Relaxed surfaces of FeMn3 (P4/mmm)

Miller indices refer to the conventional cell with roughly a = 3.8 Å, c = 3.6 Å. A slab's termination, or an adsorbate's site, needn't be the most stable one. Unless it was free, the lattice is the bulk crystal's, which may come from another functional.

A (111) slab (5 Fe and 15 Mn atoms, net moment 28 μB), relaxed in r2SCAN:
20
Lattice="5.2361 0 0 2.4394 4.6332 0 0 0 22.9094" pbc="T T F"
Mn 5.06 1.505 7.05
Mn 3.689 3.776 7.05
Mn 6.295 3.8 7.125
Fe 2.504 1.512 7.214
Mn 1.027 0.62 9.247
Mn 3.667 0.626 9.309
Fe 4.876 2.944 9.284
Mn 2.262 2.953 9.309
Mn 3.48 2.101 11.455
Mn 6.098 2.101 11.455
Mn 4.7 4.417 11.455
Fe 7.318 4.417 11.455
Mn 4.699 1.249 13.601
Fe 2.084 1.258 13.625
Mn 3.294 3.576 13.601
Mn 5.934 3.582 13.662
Fe 4.456 2.69 15.696
Mn 0.666 0.402 15.785
Mn 3.272 0.426 15.86
Mn 1.901 2.696 15.86

A (100) slab (3 Fe and 9 Mn atoms, net moment 17.5 μB), relaxed in r2SCAN with the first 4 atoms held:
12
Lattice="3.5739 0 0 0 3.8268 0 0 0 23.847" pbc="T T F"
Fe 0 0 10.967
Mn 1.787 1.913 10.967
Mn 1.787 0 12.88
Mn 0 1.913 12.88
Mn 1.787 1.913 6.942
Fe 0 0 7.215
Mn 1.787 0 9.042
Mn 0 1.913 9.018
Fe 0 0 14.808
Mn 1.787 1.913 14.829
Mn 1.787 0 16.748
Mn 0 1.913 16.683

A (212) slab (9 Fe and 27 Mn atoms, net moment 51 μB), relaxed in r2SCAN with the first 16 atoms held:
36
Lattice="5.2361 0 0 2.4394 8.087 0 0 0 24.7859" pbc="T T F"
Fe 2.797 6.4 10.23
Mn 5.415 6.4 10.23
Mn 1.577 4.167 10.848
Mn 4.195 4.167 10.848
Mn 2.976 1.934 11.466
Fe 5.594 1.934 11.466
Mn 4.195 7.789 12.084
Mn 6.813 7.789 12.084
Mn 2.976 5.556 12.702
Fe 5.594 5.556 12.702
Mn 1.756 3.324 13.32
Mn 4.374 3.324 13.32
Mn 0.536 1.091 13.938
Fe 3.154 1.091 13.938
Mn 4.374 6.945 14.556
Mn 6.992 6.945 14.556
Mn 1.37 1.459 7.224
Mn 3.938 1.637 7.165
Mn 2.607 7.237 7.679
Fe 5.162 7.283 7.801
Mn 3.969 4.927 8.218
Mn 6.607 4.976 8.329
Mn 5.392 2.801 9.048
Fe 2.753 2.792 9.068
Mn 1.565 0.56 9.63
Mn 4.202 0.558 9.563
Fe 3.171 4.712 15.172
Mn 5.775 4.72 15.154
Mn 1.949 2.481 15.753
Mn 4.567 2.463 15.841
Fe 0.79 0.3 16.382
Mn 3.326 0.32 16.518
Mn 1.985 6.077 17.087
Mn 4.571 6.059 17.064
Fe 5.965 3.831 17.534
Mn 3.29 3.743 17.699

A (311) slab (10 Fe and 30 Mn atoms, net moment 56.6 μB), relaxed in r2SCAN:
40
Lattice="5.2361 0 0 -2.0819 8.7204 0 0 0 24.5959" pbc="T T F"
Mn 4.106 2.057 7.069
Mn 3.089 6.104 7.06
Mn 1.507 2.122 7.167
Fe 0.434 6.394 7.266
Mn 0.186 4.061 8.228
Mn -0.977 8.408 8.174
Mn 1.679 8.401 8.151
Fe 2.84 3.958 8.345
Mn 2.637 1.646 9.408
Fe 0.008 1.684 9.41
Mn 1.608 6.056 9.407
Mn -1.033 6.034 9.452
Fe 0.331 8.045 10.539
Mn 2.948 8.067 10.546
Mn 1.403 3.692 10.558
Mn 4.044 3.675 10.598
Mn 1.227 1.347 11.733
Mn 3.842 1.341 11.733
Mn 0.184 5.707 11.722
Fe 2.793 5.704 11.713
Fe 0.003 3.36 12.883
Mn 2.613 3.358 12.874
Mn -1.045 7.723 12.863
Mn 1.57 7.717 12.862
Mn -1.247 5.389 13.998
Mn 1.393 5.372 14.038
Mn -0.151 0.997 14.05
Fe 2.466 1.02 14.057
Mn 3.83 3.03 15.144
Mn 1.188 3.008 15.189
Mn 0.159 7.419 15.188
Fe 2.789 7.381 15.186
Fe -0.043 5.106 16.251
Mn 1.117 0.663 16.445
Mn 3.774 0.657 16.421
Mn 2.611 5.004 16.368
Fe 2.363 2.67 17.33
Mn 1.289 6.943 17.429
Mn -0.292 2.96 17.536
Mn -1.309 7.008 17.527

A (212) slab (18 Fe and 54 Mn atoms, net moment 102.5 μB), relaxed in r2SCAN:
72
Lattice="5.2361 0 0 -0.3574 16.1741 0 0 0 25.4039" pbc="T T F"
Mn 3.944 1.709 7.205
Mn 1.375 1.542 7.268
Mn 2.687 7.28 7.662
Mn -0.203 15.404 7.689
Fe -0.005 7.208 7.788
Fe 2.359 15.449 7.852
Mn 3.969 4.867 8.172
Mn 1.167 13.156 8.249
Mn 1.394 4.945 8.293
Mn 3.796 13.141 8.335
Mn 2.629 10.774 8.822
Fe -0.075 10.817 8.982
Mn 0.166 2.814 9.122
Fe 2.759 2.792 9.136
Mn 1.385 8.618 9.485
Mn 4.197 0.591 9.616
Mn 4.014 8.608 9.586
Mn 1.553 0.589 9.701
Mn 0.178 6.322 10.158
Fe 2.8 6.339 10.16
Fe -0.009 14.513 10.226
Mn 2.612 14.521 10.243
Mn 1.42 12.253 10.733
Mn 4.014 12.27 10.801
Mn 1.589 4.17 10.897
Mn 4.192 4.171 10.879
Mn 0.183 10.023 11.423
Fe 2.789 10.03 11.401
Fe 0.341 1.956 11.548
Mn 2.973 1.935 11.565
Mn 1.587 7.772 11.987
Mn 4.205 7.766 12.014
Mn 1.39 15.877 12.133
Mn 4.008 15.881 12.13
Fe 0.357 5.556 12.702
Mn 2.976 5.556 12.702
Mn 0.179 13.643 12.702
Fe 2.797 13.643 12.702
Mn 1.586 11.405 13.273
Mn 4.203 11.409 13.271
Mn 1.746 3.347 13.39
Mn 4.364 3.34 13.417
Mn 2.978 9.177 13.839
Fe 0.373 9.157 13.856
Mn 0.531 1.089 13.981
Fe 3.162 1.083 14.003
Mn 1.759 6.941 14.525
Mn 4.362 6.943 14.507
Mn 1.579 15.017 14.603
Mn 4.173 15.033 14.671
Mn 0.536 4.79 15.246
Fe 3.151 4.774 15.244
Fe 0.366 12.773 15.178
Mn 2.981 12.766 15.161
Mn 4.398 10.523 15.703
Mn 1.937 2.504 15.818
Mn 1.754 10.521 15.788
Mn 4.566 2.494 15.919
Mn 0.549 8.298 16.282
Fe 3.192 8.32 16.268
Fe 0.79 0.295 16.421
Mn 3.322 0.338 16.582
Mn 4.557 6.168 17.111
Mn 1.797 14.145 17.069
Mn 1.982 6.245 17.232
Mn 4.426 14.131 17.155
Fe 0.719 3.904 17.616
Fe 3.235 11.837 17.552
Mn 3.264 3.832 17.742
Mn 0.561 11.883 17.715
Mn 4.576 9.571 18.136
Mn 2.007 9.404 18.198

A (211) slab (14 Fe and 42 Mn atoms, net moment 80.2 μB), relaxed in r2SCAN:
56
Lattice="5.2361 0 0 0.7149 12.9513 0 0 0 25.0849" pbc="T T F"
Mn 1.35 0.039 7.087
Mn 3.987 0.134 7.147
Mn 2.654 2.255 7.795
Mn 3.108 8.422 7.88
Fe 0.125 2.198 7.95
Fe 5.69 8.774 8.033
Mn 4.029 4.555 8.542
Mn 1.412 4.46 8.645
Mn 1.679 10.882 8.578
Mn 4.257 10.912 8.576
Fe 2.454 0.147 9.439
Mn 5.081 0.102 9.439
Mn 5.39 6.646 9.398
Fe 2.787 6.569 9.542
Mn 3.85 2.365 10.147
Mn 1.244 2.33 10.224
Mn 1.607 8.806 10.212
Mn 4.196 8.801 10.246
Fe 5.555 10.974 10.949
Mn 2.633 4.51 10.992
Fe 5.246 4.523 10.966
Mn 2.944 11.002 10.964
Mn 1.039 0.233 11.766
Mn 3.664 0.238 11.766
Mn 1.4 6.707 11.78
Mn 4.049 6.694 11.812
Fe 2.439 2.416 12.542
Mn 5.057 2.416 12.542
Fe 2.797 8.891 12.542
Mn 5.415 8.891 12.542
Mn 1.215 4.593 13.319
Mn 3.839 4.599 13.319
Mn 1.545 11.089 13.273
Mn 4.193 11.076 13.305
Mn 2.246 0.322 14.093
Fe 4.869 0.309 14.119
Mn 2.649 6.781 14.121
Fe 5.274 6.809 14.136
Mn 1.398 8.982 14.838
Mn 1.029 2.467 14.937
Mn 3.634 2.501 14.861
Mn 3.986 8.977 14.873
Fe 2.806 11.214 15.543
Fe 2.425 4.685 15.646
Mn 5.034 4.729 15.646
Mn 5.44 11.137 15.687
Mn 3.466 0.371 16.44
Mn 0.85 0.276 16.543
Mn 1.337 6.871 16.509
Mn 3.915 6.901 16.507
Fe 4.753 2.633 17.135
Fe 5.14 9.008 17.052
Mn 2.486 9.361 17.205
Mn 2.225 2.576 17.29
Mn 0.892 4.698 17.938
Mn 3.529 4.793 17.998

A (211) slab (7 Fe and 21 Mn atoms, net moment 40.1 μB), relaxed in r2SCAN with the first 12 atoms held:
28
Lattice="5.2361 0 0 0.3574 6.4756 0 0 0 24.3131" pbc="T T F"
Fe 2.439 0.154 10.227
Mn 5.057 0.154 10.227
Mn 1.22 2.339 10.999
Mn 3.838 2.339 10.999
Mn 2.618 4.523 11.771
Fe 5.236 4.523 11.771
Mn 1.041 0.232 12.542
Mn 3.659 0.232 12.542
Fe 2.439 2.416 13.314
Mn 5.057 2.416 13.314
Mn 1.22 4.6 14.086
Mn 3.838 4.6 14.086
Mn 0.314 4.085 7.138
Fe 2.936 4.352 7.242
Mn 1.217 0.127 7.766
Mn 3.864 0.045 7.867
Mn 2.595 2.249 8.621
Fe 5.223 2.194 8.735
Mn 4.026 4.438 9.445
Mn 1.395 4.467 9.438
Mn 2.249 0.336 14.856
Fe 4.882 0.305 14.856
Mn 3.716 2.442 15.648
Mn 1.115 2.498 15.709
Fe 2.357 4.733 16.337
Mn 5.044 4.674 16.492
Mn 3.368 0.323 17.153
Mn 0.768 0.404 17.218

A (001) slab (3 Fe and 9 Mn atoms, net moment 17 μB), relaxed in r2SCAN with the first 4 atoms held:
12
Lattice="3.8268 0 0 0 3.8268 0 0 0 23.2148" pbc="T T F"
Fe 0 0 10.714
Mn 1.913 1.913 10.714
Mn 1.913 0 12.501
Mn 0 1.913 12.501
Mn 1.913 1.913 7.067
Fe 0 0 7.309
Mn 1.913 0 8.924
Mn 0 1.913 8.924
Fe 0 0 14.26
Mn 1.913 1.913 14.308
Mn 1.913 0 16.091
Mn 0 1.913 16.091

A (221) slab (9 Fe and 27 Mn atoms, net moment 50.3 μB), relaxed in r2SCAN with the first 16 atoms held:
36
Lattice="5.4119 0 0 2.706 7.6429 0 0 0 25.0354" pbc="T T F"
Mn 4.059 4.535 10.303
Mn 6.765 4.535 10.303
Fe 2.706 2.384 10.936
Mn 5.412 2.384 10.936
Mn 1.353 0.234 11.569
Mn 4.059 0.234 11.569
Fe 2.706 5.727 12.201
Mn 5.412 5.727 12.201
Mn 1.353 3.577 12.834
Mn 4.059 3.577 12.834
Mn 2.706 1.426 13.467
Fe 5.412 1.426 13.467
Mn 4.059 6.919 14.099
Mn 6.765 6.919 14.099
Mn 2.706 4.769 14.732
Fe 5.412 4.769 14.732
Mn 2.706 0.136 7.162
Fe 5.412 0.216 7.279
Mn 4.059 5.521 7.7
Mn 6.765 5.521 7.7
Mn 2.706 3.262 8.334
Fe 5.412 3.311 8.424
Mn 1.365 1.207 9.063
Mn 4.047 1.207 9.063
Mn 2.706 6.695 9.675
Fe 5.412 6.696 9.663
Mn 1.338 2.604 15.341
Mn 4.074 2.604 15.341
Fe 2.706 0.464 15.962
Mn 5.412 0.46 16.006
Mn 4.095 6.014 16.746
Mn 6.729 6.014 16.746
Fe 2.706 3.657 17.19
Mn 5.412 3.741 17.3
Mn 1.384 1.494 17.908
Mn 4.028 1.494 17.908

A (101) slab (4 Fe and 12 Mn atoms, net moment 22.7 μB), relaxed in r2SCAN with the first 8 atoms held:
16
Lattice="3.8268 0 0 0 5.2361 0 0 0 23.4219" pbc="T T F"
Mn 1.913 1.041 9.752
Mn 1.913 3.659 9.752
Mn 0 2.261 11.058
Fe 0 4.879 11.058
Mn 1.913 0.862 12.364
Mn 1.913 3.48 12.364
Fe 0 2.082 13.67
Mn 0 4.7 13.67
Mn 1.913 1.347 7.118
Mn 1.913 3.906 7.192
Fe 0 2.494 8.449
Mn 0 5.131 8.407
Mn 1.913 3.28 14.99
Mn 1.913 0.683 15.098
Fe 0 4.521 16.209
Mn 0 1.967 16.383

A (110) slab (4 Fe and 12 Mn atoms, net moment 22.7 μB), relaxed in r2SCAN with the first 8 atoms held:
16
Lattice="3.5739 0 0 0 5.4119 0 0 0 23.7509" pbc="T T F"
Mn 0 0 9.846
Fe 0 2.706 9.846
Mn 1.787 1.353 11.199
Mn 1.787 4.059 11.199
Fe 0 0 12.552
Mn 0 2.706 12.552
Mn 1.787 1.353 13.905
Mn 1.787 4.059 13.905
Mn 0 2.706 7.137
Fe 0 0 7.291
Mn 1.787 1.361 8.442
Mn 1.787 4.051 8.442
Mn 0 0 15.339
Fe 0 2.706 15.293
Mn 1.787 1.39 16.692
Mn 1.787 4.022 16.692

A (113) slab (10 Fe and 30 Mn atoms, net moment 55.1 μB), relaxed in r2SCAN:
40
Lattice="5.4119 0 0 2.706 8.8698 0 0 0 24.0928" pbc="T T F"
Mn 5.412 3.812 7.122
Mn 4.043 8.407 7.147
Mn 6.781 8.407 7.147
Fe 2.706 3.925 7.328
Mn 2.706 1.487 8.157
Mn 4.053 5.887 8.178
Mn 6.771 5.887 8.178
Fe 5.412 1.487 8.278
Mn 1.346 3.39 9.343
Mn 4.066 3.39 9.343
Mn 2.706 7.826 9.317
Fe 5.412 7.856 9.32
Mn 1.36 0.918 10.414
Mn 4.052 0.918 10.414
Fe 2.706 5.355 10.413
Mn 5.412 5.354 10.375
Mn 2.706 2.882 11.499
Fe 5.412 2.881 11.515
Mn 4.065 7.306 11.498
Mn 6.759 7.306 11.498
Fe 2.706 0.403 12.578
Mn 5.412 0.402 12.594
Mn 4.065 4.847 12.595
Mn 6.759 4.847 12.595
Mn 1.346 2.366 13.678
Mn 4.066 2.366 13.678
Fe 2.706 6.798 13.68
Mn 5.412 6.8 13.717
Mn 4.066 8.763 14.75
Mn 6.758 8.763 14.75
Mn 2.706 4.328 14.776
Fe 5.412 4.297 14.773
Fe 2.706 1.797 15.815
Mn 5.412 1.797 15.936
Mn 4.053 6.266 15.915
Mn 6.771 6.266 15.915
Fe 2.706 8.228 16.765
Mn 1.369 3.746 16.946
Mn 4.043 3.746 16.946
Mn 5.412 8.341 16.971
